Relaxed structures from a DFT study of P on Ag's site at the top of the slip by 1/6[11-2] on (111) in Ag (Fm-3m)

They can include metastable forms and reference structures, such as a clean host or a free molecule. Learned potentials proposed many of the starting structures, and made any amorphous part.

A guest at one site (Ag107P), relaxed in r2SCAN with the slip held:
108
Lattice="8.7081 -5.0276 0 0 10.0552 0 0.7547 0.4357 21.4072" pbc="T T T"
Ag 5.801 -1.675 1.148
Ag 8.707 -1.677 1.146
Ag 1.454 0.84 1.144
Ag 4.355 0.839 1.146
Ag 7.254 0.837 1.146
Ag 2.904 3.352 1.146
Ag 8.71 3.353 1.145
Ag 1.45 5.861 1.148
Ag 4.352 5.864 1.146
Ag 7.258 5.867 1.145
Ag 2.901 8.379 1.146
Ag 5.81 3.354 1.154
Ag 8.711 -3.353 3.519
Ag 4.348 -0.836 3.524
Ag 7.251 -0.835 3.512
Ag 2.906 1.678 3.519
Ag 5.809 1.678 3.518
Ag 8.705 1.672 3.509
Ag 1.45 4.183 3.524
Ag 4.357 4.192 3.518
Ag 7.265 4.195 3.527
Ag 2.902 6.697 3.512
Ag 5.801 6.703 3.509
Ag 1.452 9.22 3.519
Ag 7.241 -2.507 5.871
Ag 2.901 0.006 5.892
Ag 5.796 0.005 5.893
Ag 8.701 -0.005 5.882
Ag 1.456 2.509 5.892
Ag 4.369 2.522 5.886
Ag 7.265 2.518 5.891
Ag 2.902 5.017 5.893
Ag 5.814 5.032 5.891
Ag 8.717 5.033 5.902
Ag 1.449 7.524 5.871
Ag 4.346 7.538 5.882
Ag 8.706 -1.668 8.236
P 1.423 0.822 8.209
Ag 2.909 8.373 8.236
Ag 5.809 -1.673 8.258
Ag 4.333 0.839 8.272
Ag 7.259 0.848 8.258
Ag 2.893 3.333 8.272
Ag 5.806 3.352 8.266
Ag 8.721 3.37 8.27
Ag 1.456 5.867 8.258
Ag 4.364 5.863 8.258
Ag 7.279 5.868 8.27
Ag 2.192 -0.375 10.627
Ag 0.772 2.086 10.627
Ag 6.554 -2.92 10.698
Ag 5.113 -0.401 10.701
Ag 8.021 -0.42 10.69
Ag 3.698 2.135 10.734
Ag 6.564 2.102 10.703
Ag 2.209 4.629 10.701
Ag 5.103 4.634 10.703
Ag 7.975 4.604 10.739
Ag 0.748 7.136 10.698
Ag 3.647 7.157 10.69
Ag 8.023 -2.09 13.043
Ag 0.758 0.438 13.046
Ag 2.202 7.993 13.043
Ag 5.111 -2.078 13.068
Ag 3.65 0.43 13.054
Ag 6.566 0.429 13.069
Ag 2.198 2.946 13.054
Ag 8.01 2.943 13.082
Ag 5.114 2.953 13.09
Ag 0.756 5.465 13.068
Ag 3.655 5.472 13.069
Ag 6.554 5.465 13.082
Ag 8.016 -3.755 15.432
Ag 3.658 -1.24 15.43
Ag 6.566 -1.245 15.429
Ag 2.206 1.274 15.429
Ag 5.107 1.267 15.436
Ag 8.011 1.272 15.439
Ag 0.755 3.788 15.43
Ag 3.651 3.79 15.436
Ag 6.56 3.787 15.449
Ag 2.205 6.309 15.429
Ag 5.107 6.301 15.439
Ag 0.756 8.819 15.432
Ag 6.56 -2.919 17.809
Ag 2.207 -0.404 17.808
Ag 5.113 -0.406 17.805
Ag 8.012 -0.401 17.805
Ag 0.754 2.114 17.808
Ag 3.658 2.112 17.807
Ag 6.561 2.108 17.811
Ag 2.205 4.631 17.805
Ag 5.106 4.628 17.811
Ag 8.012 4.625 17.814
Ag 0.752 7.141 17.809
Ag 3.659 7.139 17.805
Ag 5.107 -2.082 20.181
Ag 8.01 -2.076 20.181
Ag 0.756 0.436 20.181
Ag 3.661 0.435 20.176
Ag 6.562 0.435 20.181
Ag 8.01 2.947 20.184
Ag 2.207 2.953 20.176
Ag 5.111 2.951 20.183
Ag 0.75 5.464 20.181
Ag 3.658 5.466 20.181
Ag 6.557 5.464 20.184
Ag 2.207 7.975 20.181

A guest at one site (Ag107P), relaxed in r2SCAN with the slip held:
108
Lattice="8.7081 -5.0276 0 0 10.0552 0 0.7547 0.4357 21.4072" pbc="T T T"
Ag 5.806 -1.681 1.143
Ag 8.703 -1.674 1.141
Ag 1.458 0.842 1.149
Ag 4.355 0.839 1.145
Ag 2.904 3.352 1.145
Ag 5.806 3.352 1.146
Ag 8.713 3.353 1.143
Ag 1.447 5.869 1.143
Ag 7.26 5.869 1.143
Ag 2.902 8.374 1.141
Ag 7.25 0.841 1.152
Ag 4.353 5.858 1.152
Ag 8.716 -3.346 3.516
Ag 4.354 -0.854 3.502
Ag 7.248 -0.836 3.518
Ag 2.91 1.68 3.522
Ag 5.799 1.681 3.522
Ag 8.701 1.681 3.519
Ag 1.438 4.198 3.502
Ag 4.355 4.181 3.522
Ag 7.27 4.198 3.503
Ag 2.9 6.695 3.518
Ag 5.806 6.694 3.519
Ag 1.46 9.221 3.516
Ag 7.257 -2.515 5.884
Ag 2.909 0.009 5.885
Ag 5.8 0.011 5.884
Ag 8.708 0 5.885
Ag 1.463 2.515 5.885
P 4.355 2.514 5.885
Ag 7.244 2.513 5.887
Ag 2.909 5.018 5.884
Ag 5.798 5.017 5.887
Ag 8.708 5.028 5.883
Ag 1.451 7.542 5.884
Ag 4.354 7.541 5.885
Ag 4.354 0.845 8.247
Ag 2.908 3.348 8.247
Ag 5.81 -1.666 8.25
Ag 8.716 -1.679 8.254
Ag 1.436 0.829 8.268
Ag 7.272 0.831 8.269
Ag 5.793 3.345 8.252
Ag 8.699 3.347 8.253
Ag 1.462 5.865 8.25
Ag 4.355 5.882 8.269
Ag 7.248 5.86 8.253
Ag 2.904 8.388 8.254
Ag 6.561 -2.912 10.693
Ag 2.204 -0.403 10.695
Ag 5.106 -0.397 10.685
Ag 8.014 -0.404 10.702
Ag 0.753 2.11 10.695
Ag 3.656 2.111 10.69
Ag 6.558 2.113 10.693
Ag 2.209 4.62 10.685
Ag 5.109 4.623 10.693
Ag 8.01 4.625 10.694
Ag 0.759 7.138 10.693
Ag 3.657 7.143 10.702
Ag 5.111 -2.075 13.062
Ag 8.012 -2.078 13.064
Ag 0.753 0.435 13.065
Ag 3.656 0.437 13.064
Ag 6.56 0.437 13.064
Ag 2.206 2.947 13.064
Ag 5.107 2.948 13.066
Ag 8.011 2.948 13.065
Ag 0.759 5.463 13.062
Ag 3.658 5.463 13.064
Ag 6.559 5.464 13.065
Ag 2.206 7.978 13.064
Ag 8.01 -3.751 15.435
Ag 3.655 -1.241 15.437
Ag 6.564 -1.242 15.435
Ag 2.204 1.273 15.44
Ag 5.109 1.271 15.439
Ag 8.015 1.272 15.435
Ag 0.753 3.786 15.437
Ag 3.655 3.789 15.439
Ag 6.56 3.787 15.437
Ag 2.206 6.305 15.435
Ag 5.109 6.305 15.435
Ag 0.756 8.813 15.435
Ag 6.562 -2.914 17.809
Ag 2.205 -0.405 17.811
Ag 5.11 -0.405 17.809
Ag 8.011 -0.405 17.811
Ag 0.752 2.113 17.811
Ag 3.657 2.111 17.81
Ag 6.563 2.111 17.806
Ag 2.204 4.628 17.809
Ag 5.109 4.629 17.806
Ag 8.013 4.626 17.809
Ag 0.757 7.14 17.809
Ag 3.654 7.14 17.811
Ag 5.109 -2.082 20.185
Ag 8.01 -2.079 20.183
Ag 0.758 0.438 20.186
Ag 3.66 0.435 20.181
Ag 6.559 0.435 20.182
Ag 2.206 2.952 20.181
Ag 5.11 2.951 20.179
Ag 8.012 2.951 20.182
Ag 0.751 5.465 20.185
Ag 3.656 5.463 20.182
Ag 6.561 5.463 20.182
Ag 2.205 7.976 20.183

A guest at one site (Ag107P), relaxed in r2SCAN with the slip held:
108
Lattice="8.7081 -5.0276 0 0 10.0552 0 0.7547 0.4357 21.4072" pbc="T T T"
Ag 5.797 -1.674 1.147
Ag 8.695 -1.668 1.131
Ag 7.249 0.843 1.147
Ag 5.819 3.359 1.132
Ag 8.717 3.356 1.146
Ag 1.449 5.857 1.147
Ag 4.355 5.857 1.147
Ag 7.264 5.871 1.146
Ag 2.903 8.364 1.131
Ag 1.459 0.842 1.15
Ag 4.347 0.842 1.151
Ag 2.903 3.344 1.151
Ag 8.719 -3.351 3.513
Ag 4.348 -0.828 3.514
Ag 7.257 -0.838 3.514
P 2.902 1.676 3.515
Ag 5.794 1.675 3.515
Ag 8.708 1.677 3.514
Ag 1.457 4.18 3.514
Ag 4.348 4.18 3.515
Ag 7.257 4.19 3.514
Ag 2.903 6.703 3.514
Ag 5.806 6.703 3.514
Ag 1.457 9.227 3.513
Ag 7.264 -2.519 5.881
Ag 2.902 0.008 5.877
Ag 5.819 -0.008 5.897
Ag 8.717 -0.002 5.881
Ag 1.458 2.51 5.877
Ag 4.347 2.51 5.878
Ag 7.249 2.508 5.883
Ag 2.902 5.043 5.897
Ag 5.797 5.024 5.883
Ag 8.694 5.02 5.896
Ag 1.45 7.55 5.881
Ag 4.357 7.55 5.881
Ag 8.714 -1.678 8.247
Ag 2.904 8.386 8.247
Ag 5.81 -1.679 8.256
Ag 1.451 0.838 8.253
Ag 4.353 0.837 8.254
Ag 7.262 0.837 8.258
Ag 5.799 3.348 8.251
Ag 8.704 3.348 8.257
Ag 2.901 3.351 8.254
Ag 1.451 5.871 8.256
Ag 4.356 5.871 8.258
Ag 7.252 5.864 8.257
Ag 6.56 -2.916 10.692
Ag 2.204 -0.402 10.692
Ag 5.11 -0.401 10.693
Ag 8.014 -0.404 10.69
Ag 0.753 2.109 10.692
Ag 3.655 2.11 10.695
Ag 6.559 2.112 10.693
Ag 2.208 4.626 10.693
Ag 5.108 4.625 10.693
Ag 8.011 4.625 10.692
Ag 0.755 7.139 10.692
Ag 3.657 7.143 10.69
Ag 5.112 -2.08 13.064
Ag 8.009 -2.079 13.067
Ag 0.753 0.435 13.069
Ag 3.657 0.433 13.069
Ag 6.564 0.435 13.064
Ag 5.108 2.949 13.066
Ag 8.013 2.947 13.065
Ag 2.203 2.951 13.069
Ag 0.755 5.467 13.064
Ag 3.658 5.467 13.064
Ag 6.559 5.466 13.065
Ag 2.204 7.976 13.067
Ag 8.008 -3.753 15.44
Ag 3.658 -1.244 15.438
Ag 6.559 -1.243 15.439
Ag 2.205 1.273 15.439
Ag 5.112 1.273 15.435
Ag 8.014 1.274 15.438
Ag 0.752 3.79 15.438
Ag 3.658 3.791 15.435
Ag 6.561 3.788 15.437
Ag 2.203 6.302 15.439
Ag 5.111 6.303 15.438
Ag 0.754 8.812 15.44
Ag 6.559 -2.917 17.812
Ag 2.208 -0.403 17.81
Ag 5.108 -0.403 17.811
Ag 8.008 -0.401 17.814
Ag 0.755 2.114 17.81
Ag 3.659 2.113 17.808
Ag 6.561 2.113 17.811
Ag 2.205 4.625 17.811
Ag 5.11 4.625 17.811
Ag 8.014 4.627 17.815
Ag 0.753 7.138 17.812
Ag 3.657 7.135 17.814
Ag 5.109 -2.084 20.18
Ag 8.006 -2.077 20.178
Ag 0.761 0.44 20.186
Ag 3.658 0.437 20.182
Ag 6.554 0.439 20.188
Ag 2.208 2.95 20.182
Ag 5.109 2.95 20.183
Ag 8.016 2.951 20.18
Ag 0.75 5.467 20.18
Ag 3.657 5.456 20.188
Ag 6.564 5.466 20.18
Ag 2.205 7.972 20.178

A guest at one site (Ag107P), relaxed in r2SCAN with the slip held:
108
Lattice="8.7081 -5.0276 0 0 10.0552 0 0.7547 0.4357 21.4072" pbc="T T T"
Ag 5.805 -1.676 1.143
Ag 8.714 -1.686 1.143
P 1.452 0.838 1.143
Ag 4.343 0.837 1.144
Ag 7.256 0.838 1.143
Ag 2.896 3.342 1.144
Ag 5.805 3.352 1.144
Ag 8.715 3.361 1.142
Ag 1.451 5.866 1.143
Ag 4.354 5.865 1.143
Ag 7.268 5.866 1.142
Ag 2.897 8.389 1.143
Ag 8.715 -3.356 3.506
Ag 4.367 -0.846 3.526
Ag 7.265 -0.84 3.51
Ag 2.896 1.672 3.507
Ag 5.798 1.67 3.512
Ag 8.707 1.685 3.51
Ag 1.451 4.205 3.526
Ag 4.345 4.186 3.512
Ag 7.243 4.182 3.525
Ag 2.905 6.712 3.51
Ag 5.813 6.698 3.51
Ag 1.451 9.226 3.506
Ag 7.263 -2.517 5.876
Ag 2.901 0 5.883
Ag 5.811 -0.002 5.886
Ag 8.707 0.006 5.884
Ag 1.45 2.512 5.883
Ag 4.348 2.51 5.879
Ag 7.253 2.511 5.885
Ag 2.904 5.033 5.886
Ag 5.801 5.026 5.885
Ag 8.708 5.027 5.882
Ag 1.452 7.549 5.876
Ag 4.358 7.538 5.884
Ag 5.809 -1.677 8.249
Ag 1.452 5.869 8.249
Ag 8.709 -1.674 8.255
Ag 1.45 0.837 8.258
Ag 4.354 0.836 8.253
Ag 7.258 0.838 8.254
Ag 5.802 3.35 8.252
Ag 2.901 3.352 8.253
Ag 8.706 3.352 8.253
Ag 4.355 5.867 8.254
Ag 7.256 5.864 8.253
Ag 2.905 8.379 8.255
Ag 6.557 -2.918 10.694
Ag 2.206 -0.405 10.699
Ag 5.112 -0.403 10.692
Ag 8.012 -0.399 10.694
Ag 0.752 2.113 10.699
Ag 3.658 2.112 10.694
Ag 6.562 2.11 10.693
Ag 2.207 4.629 10.692
Ag 5.108 4.628 10.693
Ag 8.01 4.624 10.697
Ag 0.752 7.138 10.694
Ag 3.661 7.138 10.694
Ag 5.108 -2.081 13.068
Ag 8.009 -2.076 13.068
Ag 0.754 0.435 13.068
Ag 3.661 0.435 13.065
Ag 6.562 0.436 13.068
Ag 8.011 2.946 13.069
Ag 2.207 2.953 13.065
Ag 5.11 2.95 13.067
Ag 0.752 5.464 13.068
Ag 3.659 5.465 13.068
Ag 6.557 5.464 13.069
Ag 2.207 7.974 13.068
Ag 8.012 -3.752 15.439
Ag 3.656 -1.241 15.44
Ag 6.557 -1.239 15.443
Ag 2.208 1.275 15.437
Ag 5.109 1.275 15.44
Ag 8.01 1.273 15.44
Ag 0.753 3.787 15.44
Ag 3.659 3.787 15.44
Ag 6.563 3.789 15.443
Ag 2.206 6.297 15.443
Ag 5.107 6.301 15.44
Ag 0.757 8.814 15.439
Ag 6.555 -2.914 17.807
Ag 2.207 -0.401 17.811
Ag 5.102 -0.399 17.817
Ag 8.007 -0.399 17.809
Ag 0.756 2.112 17.811
Ag 3.658 2.112 17.812
Ag 6.565 2.113 17.809
Ag 2.205 4.618 17.817
Ag 5.112 4.629 17.809
Ag 8.018 4.629 17.815
Ag 0.754 7.134 17.807
Ag 3.658 7.134 17.809
Ag 5.1 -2.076 20.184
Ag 7.998 -2.07 20.168
Ag 0.762 0.44 20.187
Ag 3.651 0.44 20.188
Ag 6.553 0.441 20.184
Ag 2.207 2.942 20.188
Ag 5.122 2.957 20.169
Ag 8.02 2.953 20.182
Ag 0.752 5.455 20.184
Ag 3.658 5.454 20.184
Ag 6.568 5.469 20.182
Ag 2.206 7.962 20.168

A guest at one site (Ag107P), relaxed in r2SCAN with the slip held:
108
Lattice="8.7081 -5.0276 0 0 10.0552 0 0.7547 0.4357 21.4072" pbc="T T T"
Ag 5.814 -1.678 1.139
Ag 1.444 0.834 1.136
Ag 4.346 0.832 1.14
Ag 7.256 0.847 1.139
Ag 2.894 3.348 1.14
Ag 8.708 3.36 1.135
Ag 1.454 5.874 1.139
Ag 4.361 5.86 1.139
Ag 7.264 5.861 1.135
Ag 8.708 -1.66 1.155
Ag 5.792 3.344 1.154
Ag 2.916 8.371 1.155
Ag 8.707 -3.353 3.512
Ag 4.359 -0.84 3.516
Ag 7.256 -0.832 3.514
Ag 2.896 1.672 3.508
Ag 5.802 1.673 3.514
Ag 8.709 1.683 3.505
Ag 1.452 4.195 3.516
Ag 4.35 4.188 3.514
Ag 7.256 4.189 3.511
Ag 2.907 6.7 3.514
Ag 5.812 6.7 3.505
Ag 1.45 9.217 3.512
Ag 7.258 -2.513 5.882
Ag 2.902 -0.002 5.883
Ag 5.807 0 5.882
Ag 8.708 0.004 5.879
Ag 1.449 2.515 5.883
Ag 4.351 2.512 5.879
Ag 7.255 2.514 5.883
Ag 2.904 5.029 5.882
Ag 5.805 5.026 5.883
Ag 8.706 5.027 5.886
Ag 1.453 7.542 5.882
Ag 4.358 7.54 5.879
Ag 5.806 -1.673 8.254
Ag 8.707 -1.672 8.254
Ag 1.453 0.839 8.254
Ag 4.357 0.837 8.254
Ag 7.254 0.836 8.256
Ag 8.707 3.349 8.259
Ag 2.903 3.355 8.254
Ag 5.804 3.351 8.257
Ag 1.454 5.865 8.254
Ag 4.351 5.864 8.256
Ag 7.254 5.866 8.259
Ag 2.905 8.377 8.254
Ag 6.557 -2.913 10.698
Ag 2.209 -0.403 10.693
Ag 5.112 -0.401 10.696
Ag 8.008 -0.402 10.697
Ag 0.755 2.115 10.693
Ag 3.659 2.112 10.694
Ag 6.56 2.108 10.697
Ag 2.209 4.627 10.696
Ag 5.106 4.627 10.697
Ag 8.01 4.625 10.697
Ag 0.756 7.136 10.698
Ag 3.656 7.136 10.697
Ag 5.105 -2.076 13.073
Ag 8.01 -2.078 13.07
Ag 0.756 0.437 13.066
Ag 3.658 0.437 13.069
Ag 6.559 0.435 13.07
Ag 2.207 2.949 13.069
Ag 8.014 2.949 13.069
Ag 5.111 2.951 13.073
Ag 0.755 5.459 13.073
Ag 3.656 5.463 13.07
Ag 6.56 5.466 13.069
Ag 2.205 7.976 13.07
Ag 8.013 -3.754 15.44
Ag 3.651 -1.237 15.446
Ag 6.555 -1.237 15.438
Ag 2.207 1.274 15.441
Ag 5.113 1.275 15.438
Ag 8.01 1.268 15.436
Ag 0.754 3.78 15.446
Ag 3.661 3.791 15.438
Ag 6.567 3.791 15.443
Ag 2.206 6.296 15.438
Ag 5.104 6.303 15.436
Ag 0.755 8.816 15.44
Ag 6.547 -2.908 17.797
Ag 2.199 -0.398 17.817
Ag 5.102 -0.397 17.813
Ag 8.009 -0.411 17.812
Ag 0.755 2.103 17.817
Ag 3.671 2.119 17.798
Ag 6.569 2.115 17.811
Ag 2.207 4.616 17.813
Ag 5.116 4.631 17.811
Ag 8.019 4.63 17.816
Ag 0.755 7.124 17.797
Ag 3.649 7.141 17.812
Ag 5.109 -2.078 20.18
Ag 8.017 -2.088 20.18
P 0.755 0.436 20.18
Ag 3.646 0.435 20.181
Ag 6.56 0.436 20.18
Ag 2.2 2.94 20.181
Ag 5.109 2.95 20.18
Ag 8.017 2.959 20.178
Ag 0.755 5.463 20.18
Ag 3.658 5.463 20.18
Ag 6.571 5.464 20.178
Ag 2.2 7.987 20.18
